Relaxed structures from a DFT study of a free-standing 0.56 nm thick (001) film of NiSi (Pnma); 8 atomic layers, both faces Si-terminated and cut 0.59 Å above the next Ni layer

They can include metastable forms, forms that only their symmetry keeps from distorting, and reference structures, such as a clean host or a free molecule. Many lattices were held, and may come from another functional.

A film (4 Ni and 4 Si atoms), relaxed in PBEsol:
8
Lattice="3.3378 0 0 0 5.1166 0 0 0 19.6" pbc="T T F"
Si 0.834 4.188 7.825
Ni 2.503 2.719 8.185
Ni 2.503 0.088 8.834
Si 0.834 1.623 9.22
Si 2.503 3.493 10.38
Ni 0.834 5.029 10.766
Ni 0.834 2.398 11.415
Si 2.503 0.929 11.775

A film (4 Ni and 4 Si atoms), relaxed in r2SCAN:
8
Lattice="3.3378 0 0 0 5.1166 0 0 0 19.6" pbc="T T F"
Si 0.834 4.2 7.791
Ni 2.503 2.722 8.188
Ni 2.503 0.078 8.824
Si 0.834 1.614 9.217
Si 2.503 3.503 10.383
Ni 0.834 5.038 10.776
Ni 0.834 2.394 11.412
Si 2.503 0.916 11.809
